Relaxed structures from a DFT study of Al on Hf's site next to N on O's site in HfO2 (Pca21)

They can include metastable forms and reference structures, such as a clean host or a free molecule. Learned potentials proposed many of the starting structures, and made any amorphous part.

A periodic cell (AlHf47NO95, charge -1, net moment 1 μB), relaxed in DD-r2SCAN (21.2% exact exchange):
144
Lattice="-5.2256 -10.0338 5.043 -5.2256 5.0169 -10.086 5.2256 -5.0169 -10.086" pbc="T T T"
Hf -0.159 -1.116 -17.704
O -1.405 -4.825 -16.383
O -1.38 0.203 -16.429
O -0.697 -2.147 -15.85
Hf -2.453 -6.196 -15.111
Hf 0.157 -3.834 -15.129
Hf -2.435 -1.165 -15.143
Al -4.865 -8.809 -14.906
O -3.827 -5.207 -13.857
O -1.216 -4.816 -13.86
O -3.827 -0.2 -13.869
O -1.218 0.194 -13.89
O -4.523 -7.877 -13.277
O -1.917 -7.159 -13.289
O -4.536 -2.863 -13.306
O 0.678 -2.852 -13.323
O -1.925 -2.152 -13.32
Hf -2.766 -8.853 -12.59
Hf -5.388 -6.199 -12.588
Hf -0.173 -6.181 -12.598
Hf 2.434 -3.867 -12.614
Hf -2.785 -3.843 -12.598
Hf -0.171 -1.162 -12.612
Hf -2.796 1.176 -12.611
O 3.66 -4.992 -11.48
O -1.402 0.196 -11.36
O -3.999 -10.232 -11.348
O -1.389 -9.843 -11.335
O -4.015 -5.209 -11.333
O 1.14 -5.183 -11.337
O -1.425 -4.823 -11.335
O -4.012 -0.188 -11.346
O -3.304 -7.88 -10.77
O -5.91 -7.163 -10.755
O -0.705 -7.179 -10.781
O -3.317 -2.852 -10.789
O 1.935 -2.866 -10.791
O -5.922 -2.156 -10.769
O -0.697 -2.153 -10.802
O -3.315 2.173 -10.803
Hf -2.44 -11.205 -10.08
Hf -5.046 -8.864 -10.083
Hf 0.173 -8.867 -10.072
Hf -2.444 -6.187 -10.07
Hf 2.787 -6.164 -10.092
Hf -5.068 -3.855 -10.068
Hf 0.157 -3.84 -10.077
Hf -2.447 -1.162 -10.089
Hf -5.06 1.167 -10.08
O 4.102 -4.772 -8.941
O -3.827 -10.226 -8.826
O -1.216 -9.847 -8.812
O -3.825 -5.207 -8.813
O 1.413 -5.196 -8.824
O -6.444 -4.824 -8.807
O -1.209 -4.828 -8.818
O -3.826 -0.191 -8.822
O -6.436 0.198 -8.815
O -1.221 0.198 -8.839
O -1.916 -12.2 -8.265
O -4.524 -7.883 -8.256
O 0.707 -7.865 -8.265
O -7.139 -7.176 -8.26
O -1.913 -7.177 -8.255
O 3.32 -7.147 -8.255
O -4.529 -2.857 -8.261
O 0.705 -2.853 -8.276
O -1.91 -2.163 -8.287
O -4.517 2.184 -8.289
O -7.156 -2.156 -8.229
Hf 2.453 -8.85 -7.556
Hf -5.402 -6.189 -7.55
Hf -0.162 -6.181 -7.553
Hf -2.782 -3.843 -7.553
Hf 2.469 -3.841 -7.581
Hf -5.402 -1.172 -7.55
Hf -0.167 -1.164 -7.573
Hf -2.786 1.178 -7.561
Hf -0.174 -11.252 -7.545
Hf -2.773 -8.879 -7.549
Hf -8.067 -3.841 -7.487
O 1.203 -10.252 -6.288
O -4.013 -10.228 -6.307
O -1.394 -9.881 -6.282
O -4.013 -5.21 -6.295
O 1.226 -5.207 -6.304
O -6.64 -4.833 -6.292
O -1.397 -4.828 -6.298
O -4.017 -0.182 -6.307
O -1.394 0.189 -6.328
O -9.324 -5.137 -6.237
O -0.695 -7.185 -5.751
O -3.314 -2.855 -5.757
O -0.695 -2.165 -5.778
N -0.653 -12.396 -5.691
O -3.302 -7.881 -5.742
O 1.914 -7.883 -5.741
O -5.927 -7.169 -5.736
O 1.93 -2.87 -5.734
O -5.921 -2.157 -5.735
O -3.305 2.152 -5.74
O -8.537 -2.885 -5.643
Hf -2.423 -11.239 -5.012
Hf -5.056 -8.863 -5.047
Hf 0.167 -8.875 -5.032
Hf -7.703 -6.164 -5.033
Hf -2.439 -6.187 -5.033
Hf -5.056 -3.848 -5.03
Hf 0.176 -3.835 -5.027
Hf -2.433 -1.168 -5.043
O -3.835 -10.222 -3.779
O -1.205 -9.847 -3.772
O -3.819 -5.206 -3.775
O -9.041 -5.144 -3.785
O -6.432 -4.819 -3.773
O -1.206 -4.842 -3.779
O -3.832 -0.204 -3.785
O -1.207 0.199 -3.822
O -1.903 -2.189 -3.28
O -4.53 -7.876 -3.229
O -7.153 -7.158 -3.221
O -1.912 -7.186 -3.229
O -4.532 -2.86 -3.225
O 0.693 -2.855 -3.224
O -1.95 -12.142 -3.138
Hf -2.778 -8.875 -2.521
Hf -5.391 -6.186 -2.517
Hf -0.171 -6.191 -2.51
Hf -2.774 -3.836 -2.511
Hf -0.18 -1.129 -2.472
O -4.005 -10.236 -1.252
O -1.409 -4.842 -1.253
O -1.398 -9.832 -1.245
O -4.015 -5.214 -1.25
O -3.305 -7.872 -0.729
O -5.927 -7.183 -0.714
O -3.322 -2.847 -0.72
O -0.71 -2.199 -0.708
Hf -2.444 -11.198 0.019
Hf -5.048 -8.87 -0.007
Hf -2.455 -6.196 0.023
O -3.827 -10.226 1.292
O -3.814 -5.187 1.27
O -4.5 -7.851 1.755

A periodic cell (AlHf47NO95, charge +3, net moment 1 μB), relaxed in r2SCAN:
144
Lattice="-5.2462 -10.0603 5.0588 -5.2462 5.0301 -10.1176 5.2462 -5.0301 -10.1176" pbc="T T T"
Hf -0.161 -1.172 -17.724
O -1.399 -4.829 -16.434
O -1.424 0.223 -16.44
O -3.305 -2.887 -15.869
O -0.682 -2.149 -15.902
Hf -2.446 -6.19 -15.17
Hf 0.133 -3.847 -15.169
Hf -2.423 -1.2 -15.184
O -3.852 -5.236 -13.915
O -1.23 -4.839 -13.898
O -3.91 -0.266 -13.942
O -1.237 0.192 -13.915
O -4.559 -7.904 -13.331
O -1.92 -7.206 -13.349
O -4.563 -2.916 -13.301
O 0.686 -2.855 -13.341
O -1.923 -2.167 -13.35
Hf -2.743 1.124 -12.665
Hf -2.792 -8.897 -12.639
Hf -5.426 -6.203 -12.641
Hf -0.194 -6.213 -12.618
Hf -2.791 -3.874 -12.648
Hf 2.429 -3.801 -12.61
Hf -0.165 -1.17 -12.642
O -4.034 -10.271 -11.384
O -1.405 -9.901 -11.383
O -4.017 -5.247 -11.369
O 1.207 -5.22 -11.372
O -1.406 -4.83 -11.364
O 3.832 -4.837 -11.383
O -4.013 -0.179 -11.393
O -1.405 0.207 -11.386
O -3.372 2.213 -10.969
O -3.344 -7.904 -10.817
O -6.039 -7.207 -10.829
O -0.712 -7.213 -10.819
O -3.303 -2.861 -10.82
O 1.923 -2.869 -10.783
O -5.933 -2.15 -10.76
O -0.675 -2.129 -10.787
Hf -2.465 -11.245 -10.117
Hf -5.079 -8.887 -10.125
Hf 0.174 -8.915 -10.134
Hf -2.464 -6.21 -10.111
Hf 2.78 -6.231 -10.134
Hf 0.152 -3.858 -10.111
Hf -5.023 -3.844 -10.103
Hf -2.451 -1.177 -10.103
Hf -5.073 1.169 -10.12
Hf -7.597 -6.05 -10.044
O -3.864 -10.266 -8.872
O -1.223 -9.873 -8.869
O 1.396 -5.239 -8.872
O -1.215 -4.847 -8.851
O 4.002 -4.834 -8.86
O -6.46 0.198 -8.855
O -1.213 0.238 -8.863
O -3.834 -5.229 -8.836
O -6.448 -4.803 -8.829
O -3.82 -0.185 -8.843
O -1.939 -12.191 -8.271
O -4.546 -7.902 -8.297
O 0.709 -7.912 -8.308
O -7.145 -7.193 -8.282
O -1.914 -7.203 -8.268
O 3.335 -7.202 -8.316
O -4.504 -2.855 -8.282
O -1.856 -2.17 -8.278
O -7.177 -2.147 -8.268
O -4.508 2.166 -8.314
O 0.699 -2.888 -8.212
Hf -0.101 -1.099 -7.742
Hf -0.16 -11.211 -7.588
Hf -2.794 -8.915 -7.617
Hf 2.463 -8.901 -7.589
Hf -5.4 -6.206 -7.566
Hf -0.166 -6.231 -7.649
Hf -2.762 -3.86 -7.58
Hf 2.456 -3.921 -7.645
Hf -5.416 -1.172 -7.591
Hf -2.787 1.161 -7.556
Hf -8.048 -3.817 -7.542
O 1.254 -5.253 -6.354
O -4.007 -10.258 -6.338
O 1.229 -10.255 -6.322
O -1.374 -9.811 -6.322
O -9.3 -5.188 -6.303
O -4.021 -5.206 -6.306
O -1.38 -4.859 -6.311
O -6.663 -4.839 -6.316
O -4.057 -0.185 -6.302
O -1.359 -0.144 -6.288
O -0.703 -12.211 -5.767
O -3.298 -7.909 -5.783
O -5.938 -7.183 -5.757
O -3.2 -2.859 -5.762
O -5.92 -2.165 -5.767
O -8.573 -2.852 -5.746
O -3.304 2.114 -5.743
O -0.595 -7.046 -5.63
O 1.769 -2.782 -5.507
Hf -2.424 -11.221 -5.072
Hf -5.063 -8.864 -5.091
Hf -7.714 -6.204 -5.069
Al 0.02 -4.833 -5.096
Hf 0.169 -13.889 -5.029
Hf 0.185 -8.885 -5.04
Hf -2.52 -6.229 -5.033
Hf -5.075 -3.854 -5.048
Hf -2.612 -1.133 -4.945
N 0.635 -2.999 -4.838
O -3.848 -10.253 -3.824
O -1.23 -9.883 -3.79
O -9.091 -5.223 -3.793
O -3.841 -5.217 -3.781
O -1.201 -4.919 -3.787
O -6.453 -4.834 -3.796
O -3.888 -0.157 -3.755
O -1.262 0.231 -3.783
O 0.785 -2.748 -3.511
O -4.534 -7.906 -3.259
O -7.183 -7.213 -3.263
O -4.487 -2.818 -3.281
O -1.838 -2.188 -3.306
O -1.954 -12.233 -3.213
O -1.945 -7.218 -3.199
Hf -2.788 -8.893 -2.523
Hf -0.179 -6.262 -2.465
Hf -5.43 -6.221 -2.54
Hf -2.762 -3.87 -2.545
Hf -0.214 -1.066 -2.494
O -4.015 -10.333 -1.26
O -1.355 -9.811 -1.253
O -4.029 -5.255 -1.271
O -1.405 -4.842 -1.26
O -5.989 -7.294 -0.767
O -0.711 -2.183 -0.768
O -3.318 -7.938 -0.689
O -3.329 -2.874 -0.75
Hf -5.062 -8.906 0.014
Hf -2.462 -6.209 0.01
O -3.849 -10.235 1.295
O -3.842 -5.227 1.261
O -4.563 -7.887 1.81

A periodic cell (AlHf47NO95, charge +1, net moment 1 μB), relaxed in r2SCAN:
144
Lattice="-5.2462 -10.0603 5.0588 -5.2462 5.0301 -10.1176 5.2462 -5.0301 -10.1176" pbc="T T T"
Hf -0.166 -1.178 -17.708
O -1.417 -4.824 -16.433
O -1.447 0.216 -16.43
O -0.698 -2.14 -15.888
Hf -2.45 -6.197 -15.176
Hf 0.134 -3.826 -15.164
Hf -2.464 -1.168 -15.17
O -3.837 -5.239 -13.905
O -1.224 -4.842 -13.904
O -3.818 -0.216 -13.855
O -1.22 0.2 -13.897
O -1.916 -7.213 -13.367
O -1.919 -2.178 -13.366
O -4.552 -7.9 -13.349
O -4.546 -2.885 -13.337
O 0.7 -2.854 -13.349
Hf -2.8 -8.887 -12.633
Hf -5.425 -6.211 -12.645
Hf -0.193 -6.214 -12.63
Hf -2.792 -3.867 -12.643
Hf 2.466 -3.833 -12.62
Hf -0.172 -1.17 -12.639
Hf -2.769 1.193 -12.608
O -4.046 -10.261 -11.371
O -1.417 -9.888 -11.376
O -4.038 -5.236 -11.37
O 1.216 -5.241 -11.366
O 3.841 -4.86 -11.379
O -1.415 -4.849 -11.381
O -1.399 0.187 -11.354
O -4.015 -0.199 -11.339
O -0.718 -7.222 -10.852
O -3.359 -7.886 -10.833
O -6.06 -7.228 -10.84
O -3.304 -2.865 -10.814
O 1.936 -2.871 -10.844
O -5.936 -2.154 -10.792
O -0.697 -2.17 -10.828
O -3.324 2.181 -10.824
Hf -2.462 -11.234 -10.111
Hf -5.089 -8.888 -10.107
Hf 0.172 -8.883 -10.102
Hf -2.45 -6.212 -10.1
Hf 2.793 -6.219 -10.121
Hf 0.165 -3.87 -10.135
Hf -5.041 -3.839 -10.106
Hf -2.435 -1.177 -10.083
Hf -5.061 1.166 -10.099
O -3.842 -10.249 -8.853
O -1.212 -9.882 -8.857
O -1.195 -4.843 -8.866
O -6.455 0.198 -8.854
O -3.838 -5.231 -8.842
O 1.414 -5.25 -8.818
O -6.463 -4.809 -8.845
O 4.019 -4.837 -8.847
O -3.812 -0.193 -8.811
O -1.198 0.222 -8.83
O 0.757 -2.851 -8.4
O -1.915 -12.226 -8.303
O -4.552 -7.887 -8.305
O 0.702 -7.885 -8.298
O -7.172 -7.18 -8.319
O -1.904 -7.215 -8.316
O 3.341 -7.203 -8.303
O -4.527 -2.849 -8.292
O -7.176 -2.151 -8.272
O -1.843 -2.181 -8.262
O -4.519 2.159 -8.275
Hf -0.074 -1.158 -7.663
Hf -0.165 -11.225 -7.582
Hf -2.787 -8.884 -7.591
Hf 2.443 -8.88 -7.586
Hf -5.41 -6.194 -7.573
Hf -2.766 -3.872 -7.589
Hf 2.438 -3.899 -7.624
Hf -8.048 -3.838 -7.558
Hf -5.416 -1.167 -7.584
Hf -0.171 -6.17 -7.521
Hf -2.768 1.158 -7.549
O -1.516 -4.955 -6.392
O -4.027 -10.257 -6.319
O 1.218 -10.254 -6.316
O -1.405 -9.873 -6.322
O -9.283 -5.226 -6.312
O -4.076 -5.192 -6.307
O -6.668 -4.831 -6.316
O -4.066 -0.177 -6.288
O -1.395 -0.06 -6.286
O 1.171 -5.126 -6.207
O 1.69 -2.651 -5.873
N 0.269 -2.609 -5.867
O -0.7 -12.235 -5.775
O -3.328 -7.885 -5.791
O 1.917 -7.879 -5.776
O -5.957 -7.2 -5.784
O -8.572 -2.863 -5.759
O -3.201 -2.849 -5.767
O -5.92 -2.16 -5.766
O -0.697 -7.223 -5.747
O -3.303 2.131 -5.738
Hf 0.164 -13.923 -5.053
Hf -2.446 -11.243 -5.06
Hf -5.069 -8.874 -5.071
Hf -2.45 -6.199 -5.062
Hf 0.17 -8.9 -5.049
Hf -7.697 -6.194 -5.046
Hf -5.066 -3.849 -5.049
Hf -2.592 -1.121 -4.959
Al 0.291 -4.134 -4.694
O -3.827 -10.242 -3.797
O -1.219 -9.874 -3.786
O -9.083 -5.222 -3.783
O -3.807 -5.202 -3.785
O -1.134 -4.858 -3.85
O -6.437 -4.835 -3.792
O -3.874 -0.162 -3.757
O -1.227 0.18 -3.783
O -4.524 -7.875 -3.262
O 0.717 -2.925 -3.251
O -4.496 -2.821 -3.274
O -1.87 -2.192 -3.305
O -1.922 -12.245 -3.247
O -7.168 -7.202 -3.236
O -1.912 -7.174 -3.207
Hf -2.786 -8.856 -2.523
Hf -5.413 -6.204 -2.526
Hf -0.156 -6.229 -2.492
Hf -2.764 -3.865 -2.539
Hf -0.147 -1.213 -2.527
O -4.023 -10.197 -1.268
O -1.381 -9.827 -1.256
O -4.036 -5.225 -1.258
O -1.401 -4.841 -1.279
O -5.976 -7.264 -0.755
O -3.32 -7.886 -0.689
O -3.319 -2.869 -0.735
O -0.699 -2.186 -0.718
Hf -2.404 -11.112 0.035
Hf -5.08 -8.891 0.025
Hf -2.453 -6.193 0.008
O -3.848 -10.26 1.282
O -3.837 -5.224 1.272
O -4.553 -7.896 1.819

A periodic cell (AlHf47NO95, charge -1, net moment 1 μB), relaxed in r2SCAN:
144
Lattice="-5.2462 -10.0603 5.0588 -5.2462 5.0301 -10.1176 5.2462 -5.0301 -10.1176" pbc="T T T"
Hf -0.16 -1.119 -17.763
O -1.389 0.204 -16.48
O -1.416 -4.836 -16.432
O -0.698 -2.154 -15.899
Hf -2.462 -6.21 -15.161
Hf 0.158 -3.844 -15.178
Hf -2.443 -1.168 -15.193
Al -4.887 -8.833 -14.962
O -3.836 -5.22 -13.897
O -1.215 -4.827 -13.901
O -3.838 -0.203 -13.91
O -1.219 0.196 -13.933
O 0.68 -2.859 -13.363
O -1.934 -2.158 -13.361
O -4.541 -7.896 -13.321
O -1.925 -7.179 -13.332
O -4.555 -2.87 -13.347
Hf 2.444 -3.877 -12.655
Hf -0.171 -1.165 -12.655
Hf -2.809 1.179 -12.654
Hf -2.777 -8.876 -12.631
Hf -5.408 -6.216 -12.63
Hf -0.174 -6.198 -12.639
Hf -2.796 -3.852 -12.639
O 3.669 -5.006 -11.514
O -4.02 -10.261 -11.383
O -1.4 -9.867 -11.368
O -4.036 -5.224 -11.366
O 1.138 -5.199 -11.369
O -1.435 -4.834 -11.367
O -4.032 -0.19 -11.379
O -1.412 0.199 -11.394
O -3.316 -7.899 -10.805
O -5.933 -7.183 -10.79
O -0.707 -7.2 -10.815
O -3.328 -2.858 -10.822
O 1.946 -2.874 -10.824
O -5.944 -2.162 -10.802
O -0.697 -2.159 -10.836
O -3.328 2.183 -10.84
Hf -2.449 -11.234 -10.114
Hf -5.066 -8.888 -10.118
Hf 0.174 -8.892 -10.104
Hf -2.453 -6.203 -10.103
Hf 2.795 -6.184 -10.124
Hf -5.087 -3.865 -10.101
Hf 0.156 -3.85 -10.109
Hf -2.456 -1.165 -10.123
Hf -5.079 1.17 -10.114
O 4.122 -4.785 -8.97
O -3.837 -10.255 -8.853
O -1.22 0.201 -8.865
O -1.216 -9.872 -8.836
O -3.835 -5.222 -8.838
O 1.423 -5.212 -8.85
O -6.463 -4.836 -8.832
O -1.209 -4.839 -8.843
O -3.835 -0.193 -8.847
O -6.456 0.2 -8.84
O -1.925 -12.233 -8.293
O -4.543 -7.903 -8.283
O 0.708 -7.883 -8.292
O -7.168 -7.197 -8.285
O -1.921 -7.197 -8.28
O 3.332 -7.167 -8.28
O -4.548 -2.863 -8.287
O 0.707 -2.86 -8.301
O -7.186 -2.163 -8.256
O -1.918 -2.17 -8.313
O -4.535 2.191 -8.315
Hf -0.177 -11.285 -7.566
Hf -2.785 -8.902 -7.575
Hf 2.462 -8.873 -7.581
Hf -5.424 -6.207 -7.575
Hf -0.163 -6.198 -7.578
Hf -2.794 -3.852 -7.579
Hf 2.478 -3.851 -7.607
Hf -5.424 -1.175 -7.576
Hf -0.167 -1.167 -7.599
Hf -2.798 1.18 -7.587
Hf -8.099 -3.85 -7.514
O -4.033 -10.256 -6.326
O 1.202 -10.279 -6.305
O -1.403 -9.902 -6.299
O -4.035 -5.224 -6.312
O 1.226 -5.222 -6.321
O -9.375 -5.142 -6.252
O -6.675 -4.845 -6.309
O -1.408 -4.839 -6.315
O -4.038 -0.184 -6.324
O -1.404 0.19 -6.345
O -3.314 -7.9 -5.76
O 1.923 -7.903 -5.758
O -5.949 -7.189 -5.753
O -0.696 -7.203 -5.768
O -3.326 -2.861 -5.775
O 1.939 -2.877 -5.751
O -5.945 -2.165 -5.754
O -0.696 -2.171 -5.796
O -3.317 2.159 -5.758
N -0.659 -12.429 -5.714
O -8.575 -2.885 -5.668
Hf -5.074 -8.887 -5.065
Hf -7.733 -6.182 -5.05
Hf -2.448 -6.203 -5.051
Hf -2.441 -1.172 -5.06
Hf -2.426 -11.27 -5.031
Hf 0.168 -8.897 -5.049
Hf -5.076 -3.857 -5.048
Hf 0.177 -3.844 -5.045
O -3.844 -10.252 -3.789
O -1.203 -9.872 -3.781
O -9.072 -5.16 -3.795
O -3.829 -5.221 -3.785
O -1.206 -4.853 -3.788
O -6.453 -4.83 -3.782
O -3.841 -0.207 -3.794
O -1.205 0.201 -3.831
O -1.912 -2.196 -3.29
O -4.549 -7.896 -3.239
O -7.182 -7.178 -3.232
O -1.921 -7.207 -3.239
O -4.551 -2.866 -3.235
O 0.694 -2.861 -3.234
O -1.956 -12.178 -3.149
Hf -2.789 -8.899 -2.53
Hf -5.412 -6.203 -2.527
Hf -0.172 -6.207 -2.519
Hf -2.785 -3.846 -2.522
Hf -0.18 -1.131 -2.481
O -4.025 -10.266 -1.253
O -4.036 -5.23 -1.251
O -1.419 -4.853 -1.255
O -1.409 -9.857 -1.246
O -3.316 -7.893 -0.73
O -5.949 -7.204 -0.717
O -3.334 -2.855 -0.723
O -0.711 -2.206 -0.709
Hf -2.452 -11.228 0.018
Hf -5.067 -8.893 -0.01
Hf -2.464 -6.212 0.021
O -3.836 -10.257 1.3
O -3.823 -5.202 1.276
O -4.52 -7.872 1.759
